Relaxed structures from a DFT study of these cases:
- TiCl4 adsorbed on a full inhibitor layer of acetylacetone (enol) (bound by Hacac → C5H7O2* + ½ H2; 3.4 per nm²) on bare TiN(100)
- the reaction TiCl4 → TiCl3* + Cl* at a full inhibitor layer of acetylacetone (enol) (bound by Hacac → C5H7O2* + ½ H2; 3.4 per nm²) on bare TiN(100)
- the reaction [C5H7O2]* + TiCl4 → Cl* + [C5H7O2]TiCl3* at a full inhibitor layer of acetylacetone (enol) (bound by Hacac → C5H7O2* + ½ H2; 3.4 per nm²) on bare TiN(100)
- TiCl4 adsorbed on a full inhibitor layer of acetylacetone (enol) (bound by Hacac → C5H7O2* + ½ H2; 3.4 per nm²), less one molecule per cell, on bare TiN(100)
- the reaction TiCl4 → TiCl3* + Cl* at a full inhibitor layer of acetylacetone (enol) (bound by Hacac → C5H7O2* + ½ H2; 3.4 per nm²), less one molecule per cell, on bare TiN(100)
- the reaction TiCl4 → TiCl4* (between the inhibitors) at a full inhibitor layer of acetylacetone (enol) (bound by Hacac → C5H7O2* + ½ H2; 3.4 per nm²), less one molecule per cell, on bare TiN(100)
- the reaction [C5H7O2]* + TiCl4 → Cl* + [C5H7O2]TiCl3* at a full inhibitor layer of acetylacetone (enol) (bound by Hacac → C5H7O2* + ½ H2; 3.4 per nm²), less one molecule per cell, on bare TiN(100)

They can include metastable forms and reference structures, such as a clean host or a free molecule. Learned potentials proposed many of the starting structures, and made any amorphous part.

A slab (C25Cl4H35N80O10Ti81), relaxed in r2SCAN+rVV10 with the first 80 atoms held:
235
Lattice="13.3585 0 0 0 13.3585 0 0 0 30" pbc="T T F"
N 0 0 6
N 6.679 0 6
Ti 4.676 0.668 6
Ti 11.355 0.668 6
N 2.672 1.336 6
N 9.351 1.336 6
Ti 0.668 2.004 6
Ti 7.347 2.004 6
N 5.343 2.672 6
N 12.023 2.672 6
Ti 3.34 3.34 6
Ti 10.019 3.34 6
N 1.336 4.008 6
N 8.015 4.008 6
Ti 6.011 4.676 6
Ti 12.691 4.676 6
N 4.008 5.343 6
N 10.687 5.343 6
Ti 2.004 6.011 6
Ti 8.683 6.011 6
N 0 6.679 6
N 6.679 6.679 6
Ti 4.676 7.347 6
Ti 11.355 7.347 6
N 2.672 8.015 6
N 9.351 8.015 6
Ti 0.668 8.683 6
Ti 7.347 8.683 6
N 5.343 9.351 6
N 12.023 9.351 6
Ti 3.34 10.019 6
Ti 10.019 10.019 6
N 1.336 10.687 6
N 8.015 10.687 6
Ti 6.011 11.355 6
Ti 12.691 11.355 6
N 4.008 12.023 6
N 10.687 12.023 6
Ti 2.004 12.691 6
Ti 8.683 12.691 6
Ti 0 0 8.112
Ti 6.679 0 8.112
N 4.676 0.668 8.112
N 11.355 0.668 8.112
Ti 2.672 1.336 8.112
Ti 9.351 1.336 8.112
N 0.668 2.004 8.112
N 7.347 2.004 8.112
Ti 5.343 2.672 8.112
Ti 12.023 2.672 8.112
N 3.34 3.34 8.112
N 10.019 3.34 8.112
Ti 1.336 4.008 8.112
Ti 8.015 4.008 8.112
N 6.011 4.676 8.112
N 12.691 4.676 8.112
Ti 4.008 5.343 8.112
Ti 10.687 5.343 8.112
N 2.004 6.011 8.112
N 8.683 6.011 8.112
Ti 0 6.679 8.112
Ti 6.679 6.679 8.112
N 4.676 7.347 8.112
N 11.355 7.347 8.112
Ti 2.672 8.015 8.112
Ti 9.351 8.015 8.112
N 0.668 8.683 8.112
N 7.347 8.683 8.112
Ti 5.343 9.351 8.112
Ti 12.023 9.351 8.112
N 3.34 10.019 8.112
N 10.019 10.019 8.112
Ti 1.336 10.687 8.112
Ti 8.015 10.687 8.112
N 6.011 11.355 8.112
N 12.691 11.355 8.112
Ti 4.008 12.023 8.112
Ti 10.687 12.023 8.112
N 2.004 12.691 8.112
N 8.683 12.691 8.112
N 0.001 0.001 10.243
N 6.678 0.005 10.243
Ti 4.641 0.661 10.222
Ti 11.32 0.651 10.226
Ti 0.699 2.004 10.227
Ti 7.377 2.01 10.232
N 5.343 2.675 10.241
N 12.022 2.668 10.238
Ti 3.31 3.336 10.233
Ti 9.99 3.33 10.23
Ti 6.043 4.694 10.224
Ti 12.722 4.682 10.214
N 4.007 5.341 10.245
N 10.688 5.338 10.24
Ti 1.98 6.023 10.228
Ti 8.656 5.999 10.214
Ti 11.377 7.341 10.222
Ti 4.672 7.351 10.233
N 9.359 8.014 10.235
Ti 0.693 8.675 10.227
Ti 7.342 8.656 10.207
N 12.03 9.349 10.237
N 5.339 9.352 10.239
Ti 3.321 10.03 10.228
Ti 10.026 10.048 10.209
N 8.009 10.689 10.236
Ti 12.697 11.35 10.231
Ti 5.99 11.362 10.224
Ti 2.03 12.68 10.23
Ti 8.712 12.706 10.219
N 2.672 1.334 10.269
N 9.352 1.338 10.27
N 1.336 4.01 10.263
N 8.013 4.006 10.261
N -0.001 6.684 10.261
N 6.672 6.681 10.26
N 2.678 8.015 10.268
N 1.333 10.687 10.267
N 4.01 12.019 10.265
N 10.695 12.021 10.261
Ti 5.339 2.675 12.213
Ti 12.013 2.668 12.21
Ti 10.685 5.348 12.22
Ti 4.006 5.356 12.227
Ti 9.35 8.017 12.209
Ti 5.352 9.347 12.225
Ti 12.019 9.352 12.222
Ti 8.02 10.683 12.21
Ti 13.356 13.346 12.22
Ti 6.68 13.354 12.22
N 4.701 0.677 12.325
N 11.379 0.67 12.331
N 0.651 1.995 12.331
N 7.329 1.995 12.343
N 5.985 4.674 12.323
N 12.663 4.672 12.295
N 2.016 6.007 12.315
N 8.708 6.024 12.316
N 4.682 7.346 12.34
N 11.332 7.352 12.347
N 0.655 8.683 12.298
N 7.36 8.703 12.332
N 3.358 10.014 12.301
N 10.012 9.995 12.337
N 12.689 11.351 12.331
N 1.989 12.692 12.307
N 8.662 12.68 12.323
Ti 2.669 1.331 12.431
Ti 9.358 1.33 12.439
N 3.351 3.353 12.363
N 10.036 3.353 12.353
Ti 1.337 4.001 12.393
Ti 8.022 4.004 12.396
Ti 0.01 6.68 12.399
Ti 6.7 6.679 12.414
Ti 2.681 8.022 12.436
Ti 1.342 10.681 12.437
N 6.037 11.346 12.354
Ti 4.007 12.022 12.423
Ti 10.682 12.02 12.423
O 2.764 1.256 14.401
O 9.481 1.289 14.418
O 1.013 4.118 14.389
O 7.785 4.163 14.369
O 13.257 6.723 14.392
O 6.762 6.801 14.409
O 2.636 8.065 14.378
O 1.343 10.622 14.376
O 4.03 12.037 14.377
O 10.612 11.97 14.376
H 12.114 2.132 14.857
H 5.547 2.396 14.901
H 0.48 1.778 15.104
C -0.001 3.87 15.114
H 7.19 1.882 15.271
C 6.892 4.008 15.259
C 12.557 6.223 15.333
C 13.021 2.431 15.403
H 11.084 7.752 15.412
C 6.423 2.609 15.532
C 3.28 1.294 15.565
C 6.396 6.419 15.564
C 2.239 8.065 15.587
C 1.299 10.395 15.625
C 10.475 12.109 15.633
C 4.274 12.349 15.583
C 9.764 1.155 15.651
H 3.336 3.421 15.679
C 12.529 4.865 15.659
H 1.876 5.997 15.838
H 9.688 3.277 15.904
H 5.832 10.933 15.901
C 6.331 5.079 15.968
H 5.235 8.146 16.029
H 13.337 12.032 16.011
C 11.722 7.199 16.108
H 11.571 10.328 16.072
C 3.969 0.229 16.161
C 1.661 9.175 16.22
C 3.108 2.573 16.33
H 3.497 6.485 16.28
C 2.447 6.784 16.339
C 10.14 13.309 16.262
H 11.822 4.551 16.416
H 9.838 10.212 16.355
C 4.928 11.281 16.411
H 12.782 2.287 16.459
C 9.655 2.38 16.521
C 5.993 7.518 16.505
H 4.248 10.427 16.478
C 10.707 10.873 16.456
C 0.832 11.537 16.48
H 1.631 12.284 16.544
H 6.083 2.474 16.558
H 2.064 2.691 16.629
H 12.39 7.931 16.572
H 6.864 8.154 16.688
H 5.791 4.855 16.88
H 11.112 6.724 16.874
H 8.704 2.377 17.061
H 4.275 0.373 17.188
H 3.716 2.604 17.231
H 10.446 2.394 17.273
H 1.483 9.087 17.284
H 10.215 13.326 17.341
H 2.144 6.847 17.383
H 5.178 11.62 17.414
H 5.622 7.148 17.459
H 10.85 11.098 17.512
H 0.571 11.231 17.492
Cl 12.672 0.543 18.758
Cl 0.627 3.881 18.835
Cl 2.751 1.068 19.706
Ti 0.702 1.902 19.845
Cl 0.08 2.098 21.944

A slab (C25Cl4H35N80O10Ti81, net moment 0.6 μB), relaxed in r2SCAN+rVV10 with the first 80 atoms held:
235
Lattice="13.3585 0 0 0 13.3585 0 0 0 30" pbc="T T F"
N 0 0 6
N 6.679 0 6
Ti 4.676 0.668 6
Ti 11.355 0.668 6
N 2.672 1.336 6
N 9.351 1.336 6
Ti 0.668 2.004 6
Ti 7.347 2.004 6
N 5.343 2.672 6
N 12.023 2.672 6
Ti 3.34 3.34 6
Ti 10.019 3.34 6
N 1.336 4.008 6
N 8.015 4.008 6
Ti 6.011 4.676 6
Ti 12.691 4.676 6
N 4.008 5.343 6
N 10.687 5.343 6
Ti 2.004 6.011 6
Ti 8.683 6.011 6
N 0 6.679 6
N 6.679 6.679 6
Ti 4.676 7.347 6
Ti 11.355 7.347 6
N 2.672 8.015 6
N 9.351 8.015 6
Ti 0.668 8.683 6
Ti 7.347 8.683 6
N 5.343 9.351 6
N 12.023 9.351 6
Ti 3.34 10.019 6
Ti 10.019 10.019 6
N 1.336 10.687 6
N 8.015 10.687 6
Ti 6.011 11.355 6
Ti 12.691 11.355 6
N 4.008 12.023 6
N 10.687 12.023 6
Ti 2.004 12.691 6
Ti 8.683 12.691 6
Ti 0 0 8.112
Ti 6.679 0 8.112
N 4.676 0.668 8.112
N 11.355 0.668 8.112
Ti 2.672 1.336 8.112
Ti 9.351 1.336 8.112
N 0.668 2.004 8.112
N 7.347 2.004 8.112
Ti 5.343 2.672 8.112
Ti 12.023 2.672 8.112
N 3.34 3.34 8.112
N 10.019 3.34 8.112
Ti 1.336 4.008 8.112
Ti 8.015 4.008 8.112
N 6.011 4.676 8.112
N 12.691 4.676 8.112
Ti 4.008 5.343 8.112
Ti 10.687 5.343 8.112
N 2.004 6.011 8.112
N 8.683 6.011 8.112
Ti 0 6.679 8.112
Ti 6.679 6.679 8.112
N 4.676 7.347 8.112
N 11.355 7.347 8.112
Ti 2.672 8.015 8.112
Ti 9.351 8.015 8.112
N 0.668 8.683 8.112
N 7.347 8.683 8.112
Ti 5.343 9.351 8.112
Ti 12.023 9.351 8.112
N 3.34 10.019 8.112
N 10.019 10.019 8.112
Ti 1.336 10.687 8.112
Ti 8.015 10.687 8.112
N 6.011 11.355 8.112
N 12.691 11.355 8.112
Ti 4.008 12.023 8.112
Ti 10.687 12.023 8.112
N 2.004 12.691 8.112
N 8.683 12.691 8.112
N 0.001 0.001 10.243
N 6.678 0.005 10.243
Ti 4.641 0.662 10.222
Ti 11.32 0.651 10.225
Ti 0.699 2.004 10.227
Ti 7.377 2.009 10.231
N 5.343 2.675 10.241
N 12.022 2.668 10.238
Ti 3.31 3.336 10.233
Ti 9.99 3.331 10.23
Ti 6.043 4.694 10.224
Ti 12.722 4.682 10.214
N 4.007 5.341 10.246
N 10.688 5.338 10.24
Ti 1.98 6.023 10.228
Ti 8.656 5.999 10.214
Ti 11.377 7.341 10.221
Ti 4.672 7.351 10.233
N 9.359 8.014 10.235
Ti 0.693 8.675 10.227
Ti 7.342 8.656 10.207
N 12.03 9.35 10.237
N 5.339 9.352 10.239
Ti 3.32 10.03 10.228
Ti 10.026 10.048 10.209
N 8.009 10.689 10.236
Ti 5.99 11.362 10.224
Ti 12.697 11.35 10.23
Ti 2.03 12.68 10.229
Ti 8.712 12.706 10.219
N 2.672 1.334 10.27
N 9.352 1.338 10.271
N 1.336 4.01 10.264
N 8.013 4.006 10.26
N -0.001 6.684 10.261
N 6.671 6.681 10.26
N 2.678 8.015 10.268
N 1.333 10.687 10.267
N 4.01 12.019 10.265
N 10.695 12.021 10.261
Ti 5.339 2.675 12.214
Ti 12.013 2.668 12.211
Ti 10.685 5.348 12.221
Ti 4.007 5.356 12.228
Ti 9.349 8.017 12.21
Ti 5.352 9.347 12.225
Ti 12.018 9.353 12.222
Ti 8.021 10.684 12.211
Ti 13.355 13.346 12.221
Ti 6.68 13.354 12.22
N 4.7 0.677 12.324
N 11.379 0.67 12.33
N 0.652 1.995 12.33
N 7.329 1.995 12.342
N 5.985 4.674 12.321
N 12.663 4.672 12.293
N 2.016 6.007 12.315
N 8.707 6.025 12.316
N 4.68 7.347 12.339
N 11.332 7.352 12.346
N 0.655 8.683 12.297
N 7.36 8.704 12.331
N 3.357 10.014 12.3
N 10.012 9.995 12.336
N 12.689 11.351 12.33
N 1.988 12.692 12.306
N 8.662 12.68 12.322
Ti 2.669 1.331 12.433
Ti 9.358 1.331 12.44
N 3.351 3.354 12.362
N 10.036 3.353 12.353
Ti 1.336 4.001 12.395
Ti 8.022 4.004 12.397
Ti 0.009 6.68 12.401
Ti 6.699 6.68 12.413
Ti 2.68 8.022 12.437
Ti 1.342 10.681 12.438
N 6.037 11.347 12.353
Ti 4.007 12.022 12.424
Ti 10.682 12.02 12.424
O 2.763 1.254 14.399
O 9.48 1.29 14.417
O 1.01 4.115 14.386
O 7.78 4.158 14.367
O 13.252 6.72 14.39
O 6.761 6.804 14.407
O 2.632 8.063 14.378
O 1.344 10.622 14.375
O 4.031 12.037 14.375
O 10.612 11.973 14.373
H 12.109 2.127 14.856
H 5.541 2.382 14.903
H 0.476 1.774 15.099
C 13.353 3.865 15.109
C 6.878 4.001 15.249
H 7.189 1.876 15.268
C 12.548 6.217 15.328
C 13.019 2.427 15.4
H 11.069 7.74 15.41
C 6.42 2.6 15.529
C 9.763 1.155 15.65
C 3.277 1.293 15.565
C 6.372 6.413 15.552
C 2.231 8.062 15.587
C 1.3 10.396 15.625
C 10.477 12.111 15.631
C 4.274 12.35 15.581
H 3.321 3.419 15.682
C 12.52 4.859 15.651
H 1.864 5.993 15.836
H 9.692 3.276 15.904
C 6.3 5.07 15.946
H 5.832 10.934 15.902
H 5.204 8.135 16.022
H 13.343 12.035 16.011
C 11.711 7.189 16.104
H 11.586 10.337 16.066
C 3.969 0.229 16.159
C 1.657 9.174 16.219
C 3.098 2.569 16.332
H 3.483 6.482 16.283
C 2.433 6.781 16.339
C 10.136 13.308 16.26
H 11.817 4.544 16.411
H 9.854 10.213 16.352
C 4.928 11.283 16.41
H 12.784 2.284 16.457
C 9.659 2.379 16.521
C 5.961 7.505 16.497
H 4.247 10.429 16.478
C 10.719 10.877 16.453
C 0.837 11.537 16.48
H 1.636 12.284 16.546
H 6.084 2.468 16.557
H 2.054 2.68 16.634
H 12.377 7.922 16.568
H 6.831 8.141 16.685
H 5.751 4.842 16.851
H 11.105 6.711 16.871
H 8.71 2.376 17.063
H 4.269 0.372 17.188
H 3.704 2.598 17.234
H 10.453 2.391 17.27
H 1.477 9.086 17.283
H 10.216 13.326 17.339
H 2.126 6.843 17.381
H 5.588 7.13 17.448
H 5.177 11.621 17.414
H 10.863 11.102 17.509
H 0.575 11.234 17.492
Cl 12.688 0.516 18.681
Cl 0.611 3.899 18.802
Cl 2.742 1 19.619
Ti 0.703 1.892 19.802
Cl 0.065 2.168 21.898

A slab (C25Cl4H35N80O10Ti81), relaxed in r2SCAN+rVV10 with the first 80 atoms held:
235
Lattice="13.3585 0 0 0 13.3585 0 0 0 30" pbc="T T F"
N 0 0 6
N 6.679 0 6
Ti 4.676 0.668 6
Ti 11.355 0.668 6
N 2.672 1.336 6
N 9.351 1.336 6
Ti 0.668 2.004 6
Ti 7.347 2.004 6
N 5.343 2.672 6
N 12.023 2.672 6
Ti 3.34 3.34 6
Ti 10.019 3.34 6
N 1.336 4.008 6
N 8.015 4.008 6
Ti 6.011 4.676 6
Ti 12.691 4.676 6
N 4.008 5.343 6
N 10.687 5.343 6
Ti 2.004 6.011 6
Ti 8.683 6.011 6
N 0 6.679 6
N 6.679 6.679 6
Ti 4.676 7.347 6
Ti 11.355 7.347 6
N 2.672 8.015 6
N 9.351 8.015 6
Ti 0.668 8.683 6
Ti 7.347 8.683 6
N 5.343 9.351 6
N 12.023 9.351 6
Ti 3.34 10.019 6
Ti 10.019 10.019 6
N 1.336 10.687 6
N 8.015 10.687 6
Ti 6.011 11.355 6
Ti 12.691 11.355 6
N 4.008 12.023 6
N 10.687 12.023 6
Ti 2.004 12.691 6
Ti 8.683 12.691 6
Ti 0 0 8.112
Ti 6.679 0 8.112
N 4.676 0.668 8.112
N 11.355 0.668 8.112
Ti 2.672 1.336 8.112
Ti 9.351 1.336 8.112
N 0.668 2.004 8.112
N 7.347 2.004 8.112
Ti 5.343 2.672 8.112
Ti 12.023 2.672 8.112
N 3.34 3.34 8.112
N 10.019 3.34 8.112
Ti 1.336 4.008 8.112
Ti 8.015 4.008 8.112
N 6.011 4.676 8.112
N 12.691 4.676 8.112
Ti 4.008 5.343 8.112
Ti 10.687 5.343 8.112
N 2.004 6.011 8.112
N 8.683 6.011 8.112
Ti 0 6.679 8.112
Ti 6.679 6.679 8.112
N 4.676 7.347 8.112
N 11.355 7.347 8.112
Ti 2.672 8.015 8.112
Ti 9.351 8.015 8.112
N 0.668 8.683 8.112
N 7.347 8.683 8.112
Ti 5.343 9.351 8.112
Ti 12.023 9.351 8.112
N 3.34 10.019 8.112
N 10.019 10.019 8.112
Ti 1.336 10.687 8.112
Ti 8.015 10.687 8.112
N 6.011 11.355 8.112
N 12.691 11.355 8.112
Ti 4.008 12.023 8.112
Ti 10.687 12.023 8.112
N 2.004 12.691 8.112
N 8.683 12.691 8.112
N 6.677 0.003 10.238
Ti 4.641 0.653 10.214
Ti 11.326 0.656 10.217
Ti 0.697 1.995 10.229
Ti 7.378 2.013 10.211
N 5.341 2.671 10.234
N 12.024 2.67 10.24
Ti 3.304 3.338 10.223
Ti 9.984 3.334 10.218
Ti 6.045 4.69 10.215
Ti 12.722 4.682 10.224
N 4.004 5.341 10.238
N 10.688 5.346 10.247
Ti 1.967 6.021 10.226
Ti 8.654 6.004 10.223
Ti 4.679 7.35 10.228
Ti 11.389 7.365 10.237
N 9.361 8.016 10.242
Ti 7.352 8.675 10.213
N 5.338 9.351 10.238
Ti 3.31 10.03 10.235
Ti 10.022 10.052 10.215
N 8.014 10.691 10.249
Ti 6.007 11.35 10.229
Ti 2.021 12.672 10.246
Ti 8.7 12.696 10.214
N 0 13.352 10.247
N 2.671 1.327 10.262
N 9.351 1.338 10.263
N 1.332 4.006 10.263
N 8.012 4.011 10.261
N 6.675 6.686 10.26
N 13.354 6.685 10.278
N 2.673 8.012 10.261
Ti 0.672 8.678 10.252
N 12.024 9.355 10.266
N 1.333 10.681 10.29
Ti 12.706 11.33 10.258
N 4.012 12.014 10.264
N 10.699 12.026 10.251
Ti 5.341 2.669 12.198
Ti 12.024 2.655 12.213
Ti 4.014 5.346 12.21
Ti 10.684 5.35 12.22
Ti 9.348 8.021 12.226
Ti 5.35 9.351 12.223
Ti 0.017 13.329 12.246
Ti 6.685 13.348 12.215
N 4.703 0.674 12.298
N 11.37 0.686 12.305
N 0.653 1.983 12.341
N 7.323 1.993 12.321
N 3.355 3.345 12.325
N 10.032 3.368 12.297
N 5.978 4.675 12.311
N 12.662 4.664 12.323
N 2.01 5.991 12.292
N 8.702 6.023 12.328
N 4.686 7.342 12.32
N 11.333 7.341 12.34
N 0.657 8.681 12.326
N 7.351 8.69 12.3
N 3.369 10.005 12.31
N 10.006 10.035 12.259
Ti 8.024 10.682 12.333
N 6.032 11.353 12.331
N 1.999 12.679 12.337
N 8.663 12.706 12.307
Ti 2.671 1.346 12.397
Ti 1.333 4.004 12.422
Ti 7.989 4.03 12.419
Ti 6.683 6.69 12.431
Ti 2.674 7.985 12.406
Ti 11.993 9.374 12.365
N 12.695 11.36 12.361
Ti 4.012 12.038 12.412
Ti 10.676 12.073 12.365
Ti 9.318 1.367 12.489
Ti 13.348 6.674 12.469
Ti 1.372 10.65 12.497
O 9.479 1.548 14.324
O 2.726 7.837 14.319
O 2.956 1.258 14.365
O 1.229 3.987 14.373
O 7.762 4.051 14.371
O 0.012 6.629 14.436
O 6.752 6.731 14.389
O 4.184 12.026 14.41
O 10.608 12.294 14.396
O 1.639 10.5 14.47
H 0.052 13.165 14.55
H 5.126 3.299 14.825
H 11.462 3.739 14.835
Cl 11.421 9.365 14.814
Cl 8.225 10.423 14.808
C 3.942 1.527 15.133
H 3.41 3.609 15.117
H 13.07 11.506 15.105
C 10.438 1.865 15.187
H 9.797 3.933 15.343
C 12.865 12.551 15.306
C 4.248 2.979 15.405
C 4.726 12.535 15.439
C 11.414 12.891 15.367
C 10.683 3.324 15.489
C 0.807 3.981 15.576
C 7.436 4.114 15.599
C 6.833 6.544 15.646
C 2.959 8.027 15.552
C 2.164 10.403 15.627
C 4.733 0.553 15.734
C 11.238 0.927 15.729
H 0.783 1.852 15.691
C 0.041 6.37 15.68
H 7.324 1.985 15.757
H 4.289 6.376 15.785
Ti 10.248 11.304 16.006
H 2.056 12.514 16.006
H 5.853 8.382 16.122
C 0.293 5.098 16.222
C 7.064 5.3 16.243
C 2.76 9.252 16.173
H 5.143 10.586 16.187
H 6.514 11.704 16.218
C 0.958 2.702 16.35
C 3.452 6.835 16.317
H 0.1 8.428 16.264
H 13.313 12.838 16.253
C 7.513 2.844 16.399
H 4.518 3.145 16.449
H 2.652 6.09 16.358
C 5.436 11.615 16.378
H 5.397 0.867 16.53
H 11.954 1.273 16.463
H 11.05 3.451 16.508
C 6.656 7.753 16.512
H 7.568 8.354 16.466
C 2.084 11.579 16.56
H 1.98 2.608 16.725
C 13.128 7.472 16.658
H 8.52 2.706 16.802
H 12.053 7.564 16.831
H 0.283 2.672 17.204
H 6.823 2.86 17.242
H 3.051 9.323 17.214
H 1.178 11.486 17.165
H 2.929 11.579 17.246
Cl 8.795 12.535 17.235
H 0.117 4.996 17.286
H 6.957 5.252 17.32
H 3.756 7.086 17.332
H 5.252 11.884 17.419
H 6.46 7.492 17.55
H 0.252 7.269 17.614
Cl 11.513 10.628 17.78

A slab (C25Cl4H35N80O10Ti81), relaxed in r2SCAN+rVV10 with the first 80 atoms held:
235
Lattice="13.3585 0 0 0 13.3585 0 0 0 30" pbc="T T F"
N 0 0 6
N 6.679 0 6
Ti 4.676 0.668 6
Ti 11.355 0.668 6
N 2.672 1.336 6
N 9.351 1.336 6
Ti 0.668 2.004 6
Ti 7.347 2.004 6
N 5.343 2.672 6
N 12.023 2.672 6
Ti 3.34 3.34 6
Ti 10.019 3.34 6
N 1.336 4.008 6
N 8.015 4.008 6
Ti 6.011 4.676 6
Ti 12.691 4.676 6
N 4.008 5.343 6
N 10.687 5.343 6
Ti 2.004 6.011 6
Ti 8.683 6.011 6
N 0 6.679 6
N 6.679 6.679 6
Ti 4.676 7.347 6
Ti 11.355 7.347 6
N 2.672 8.015 6
N 9.351 8.015 6
Ti 0.668 8.683 6
Ti 7.347 8.683 6
N 5.343 9.351 6
N 12.023 9.351 6
Ti 3.34 10.019 6
Ti 10.019 10.019 6
N 1.336 10.687 6
N 8.015 10.687 6
Ti 6.011 11.355 6
Ti 12.691 11.355 6
N 4.008 12.023 6
N 10.687 12.023 6
Ti 2.004 12.691 6
Ti 8.683 12.691 6
Ti 0 0 8.112
Ti 6.679 0 8.112
N 4.676 0.668 8.112
N 11.355 0.668 8.112
Ti 2.672 1.336 8.112
Ti 9.351 1.336 8.112
N 0.668 2.004 8.112
N 7.347 2.004 8.112
Ti 5.343 2.672 8.112
Ti 12.023 2.672 8.112
N 3.34 3.34 8.112
N 10.019 3.34 8.112
Ti 1.336 4.008 8.112
Ti 8.015 4.008 8.112
N 6.011 4.676 8.112
N 12.691 4.676 8.112
Ti 4.008 5.343 8.112
Ti 10.687 5.343 8.112
N 2.004 6.011 8.112
N 8.683 6.011 8.112
Ti 0 6.679 8.112
Ti 6.679 6.679 8.112
N 4.676 7.347 8.112
N 11.355 7.347 8.112
Ti 2.672 8.015 8.112
Ti 9.351 8.015 8.112
N 0.668 8.683 8.112
N 7.347 8.683 8.112
Ti 5.343 9.351 8.112
Ti 12.023 9.351 8.112
N 3.34 10.019 8.112
N 10.019 10.019 8.112
Ti 1.336 10.687 8.112
Ti 8.015 10.687 8.112
N 6.011 11.355 8.112
N 12.691 11.355 8.112
Ti 4.008 12.023 8.112
Ti 10.687 12.023 8.112
N 2.004 12.691 8.112
N 8.683 12.691 8.112
N 0.002 0.002 10.243
N 6.678 0.006 10.25
Ti 4.658 0.647 10.23
Ti 11.332 0.657 10.207
Ti 0.695 2.007 10.229
Ti 7.374 1.998 10.215
N 5.341 2.675 10.236
N 12.024 2.673 10.234
Ti 3.3 3.343 10.221
Ti 9.987 3.344 10.225
Ti 6.051 4.689 10.213
Ti 12.731 4.683 10.222
N 4.009 5.342 10.237
N 10.69 5.341 10.24
Ti 1.981 6.019 10.225
Ti 8.661 6.023 10.22
Ti 11.353 7.349 10.213
Ti 4.667 7.351 10.221
Ti 0.694 8.667 10.225
Ti 7.372 8.666 10.226
N 5.34 9.355 10.24
N 12.023 9.35 10.24
Ti 3.312 10.04 10.233
Ti 9.994 10.025 10.216
Ti 12.701 11.348 10.236
Ti 6.01 11.371 10.23
Ti 2.023 12.681 10.228
N 2.675 1.335 10.259
N 9.355 1.328 10.254
N 1.335 4.01 10.269
N 8.015 4.012 10.264
N 6.672 6.685 10.258
N 13.355 6.682 10.258
N 2.676 8.018 10.261
N 9.357 8.012 10.265
N 1.33 10.686 10.274
N 8.005 10.687 10.254
N 4.009 12.019 10.276
N 10.689 12.014 10.251
Ti 8.681 12.683 10.38
Ti 5.341 2.688 12.2
Ti 12.04 2.677 12.211
Ti 10.686 5.345 12.219
Ti 4.012 5.35 12.21
Ti 5.327 9.348 12.217
Ti 12.018 9.342 12.221
Ti 0.006 13.355 12.226
Ti 6.641 0.02 12.336
N 4.671 0.689 12.291
N 11.379 0.67 12.296
Ti 9.383 1.392 12.342
N 7.35 2.035 12.274
N 3.356 3.356 12.332
N 10.037 3.355 12.339
N 5.986 4.668 12.319
N 12.67 4.672 12.324
N 2.016 6.004 12.299
N 8.69 6.005 12.284
N 4.673 7.347 12.311
N 11.368 7.344 12.268
N 0.653 8.686 12.298
N 7.339 8.663 12.303
N 3.352 10.018 12.314
N 10.023 9.996 12.31
N 5.993 11.35 12.313
N 1.984 12.693 12.31
Ti 2.672 1.353 12.404
N 0.65 1.994 12.353
Ti 1.332 4.017 12.438
Ti 7.995 4.02 12.445
Ti 6.676 6.689 12.424
Ti 13.356 6.677 12.415
Ti 2.668 8.012 12.417
Ti 9.376 7.995 12.437
Ti 7.994 10.631 12.356
N 12.693 11.352 12.353
Ti 10.715 12.01 12.355
N 8.674 12.684 12.449
Ti 1.325 10.674 12.458
Ti 3.987 12.024 12.452
O 2.687 7.999 14.344
O 2.841 1.282 14.359
O 7.917 4.037 14.417
O 1.218 4.08 14.424
O 6.642 6.67 14.358
O 13.31 6.704 14.369
O 1.387 10.593 14.422
O 10.598 11.965 14.443
O 4.001 12.055 14.443
O 9.719 1.098 14.467
Ti 8.716 12.685 14.501
Cl 6.696 0.484 14.731
H 12.099 3.083 14.663
Cl 9.689 7.74 14.767
Cl 7.817 10.518 14.784
H 10.372 3.428 14.926
C 10.849 1.357 15.081
H 5.079 2.957 15.111
C 11.201 2.795 15.233
H 3.431 3.587 15.275
C 3.619 1.442 15.357
C 11.345 12.353 15.468
C 4.123 2.83 15.641
C 0.754 4.12 15.611
C 13.159 6.449 15.599
C 6.782 6.548 15.614
C 2.7 8.165 15.603
C 1.706 10.474 15.648
C 4.28 12.431 15.624
C 11.618 0.339 15.657
C 7.698 4.206 15.662
H 0.928 2 15.828
H 4.05 6.539 15.903
H 12.477 8.444 15.903
H 12.469 10.601 15.874
H 5.705 8.355 15.984
H 0.899 12.425 16.012
C 4.083 0.376 16.118
H 8.501 2.248 16.069
H 4.937 10.454 16.091
C 0.117 5.217 16.192
C 7.192 5.372 16.245
C 2.276 9.335 16.235
H 11.459 3.013 16.272
H 12.346 0.621 16.407
C 3.204 7.004 16.412
C 6.495 7.761 16.444
C 11.73 11.243 16.363
C 0.94 2.888 16.46
H 2.412 6.25 16.478
C 12.603 7.532 16.478
H 7.399 8.378 16.457
H 10.835 10.639 16.528
C 4.966 11.449 16.526
C 8.025 3.069 16.591
C 1.435 11.646 16.552
H 4.348 2.979 16.698
H 6.011 11.751 16.653
H 11.625 7.234 16.862
H 2.367 12.073 16.918
Cl 8.758 12.777 16.923
H 4.592 0.604 17.047
H 7.109 2.683 17.048
H 1.91 2.918 16.961
H 0.177 2.818 17.235
H 13.213 5.118 17.239
H 7.165 5.377 17.328
H 13.264 7.714 17.327
H 2.409 9.377 17.31
H 12.113 11.597 17.316
H 8.662 3.415 17.407
H 3.493 7.295 17.42
H 0.868 11.333 17.427
H 6.229 7.507 17.468
H 4.508 11.437 17.518
